Relaxed surfaces of Rb2SeS4 (C2)

Miller indices refer to the conventional cell with roughly a = 13.2 Å, b = 13.2 Å, c = 11.9 Å, beta = 109.2°. A slab's termination, or an adsorbate's site, needn't be the most stable one. Unless it was free, the lattice is the bulk crystal's, which may come from another functional.

A (001) slab (16 Rb, 32 S and 8 Se atoms), relaxed in r2SCAN+rVV10 with the first 28 atoms held:
56
Lattice="9.3226 0 0 -0.071 9.3224 0 0 0 35.1432" pbc="T T F"
S 4.209 6.731 13.442
Rb 6.598 9.075 13.375
Rb 1.843 9.039 13.747
S 4.245 2.054 13.752
S 8.876 6.626 13.849
S 8.974 2.106 14.225
Rb 6.607 4.397 14.559
Rb 2.11 4.48 14.585
S 4.868 7.11 15.359
S 4.942 1.456 15.6
S -0.016 7.076 15.815
S 0.086 1.385 16.105
Se 3.902 8.89 16.338
Se 8.159 8.859 16.522
Se 6.235 6.921 18.621
Se 6.242 1.855 18.805
S 4.396 5.728 19.038
S 8.026 5.786 19.329
S 4.362 0.871 19.543
S 8.03 0.902 19.785
Rb 1.316 3.68 20.558
Rb 1.362 8.506 20.584
S 3.672 6.156 20.918
S 8.473 6.22 21.294
S 3.759 1.564 21.391
Rb 6.078 3.913 21.396
S 8.404 1.564 21.701
Rb 6.008 8.479 21.768
Se 0.413 1.093 7.951
Se 0.274 5.365 8.098
S 7.841 9.237 8.408
S 2.132 9.286 8.655
S 7.754 4.371 8.88
S 2.1 4.401 8.977
Rb 4.808 7.226 9.857
Rb 4.876 2.703 10.131
S 7.218 0.363 10.297
S 2.655 0.39 10.623
S 7.204 5.068 10.746
Rb 0.21 7.405 10.718
S 2.538 5.062 10.885
Rb 0.221 2.676 11.078
Rb 3.106 5.583 24.065
S 0.737 3.247 24.258
Rb 7.7 5.558 24.426
S 0.696 7.904 24.398
S 5.41 3.167 24.521
S 5.401 7.925 24.846
Rb 3.114 0.928 25.012
Rb 7.914 0.961 25.286
S 1.395 3.691 26.167
S 1.398 7.36 26.264
S 5.833 3.622 26.489
S 5.854 7.235 26.735
Se 0.417 5.51 27.045
Se 4.69 5.402 27.192
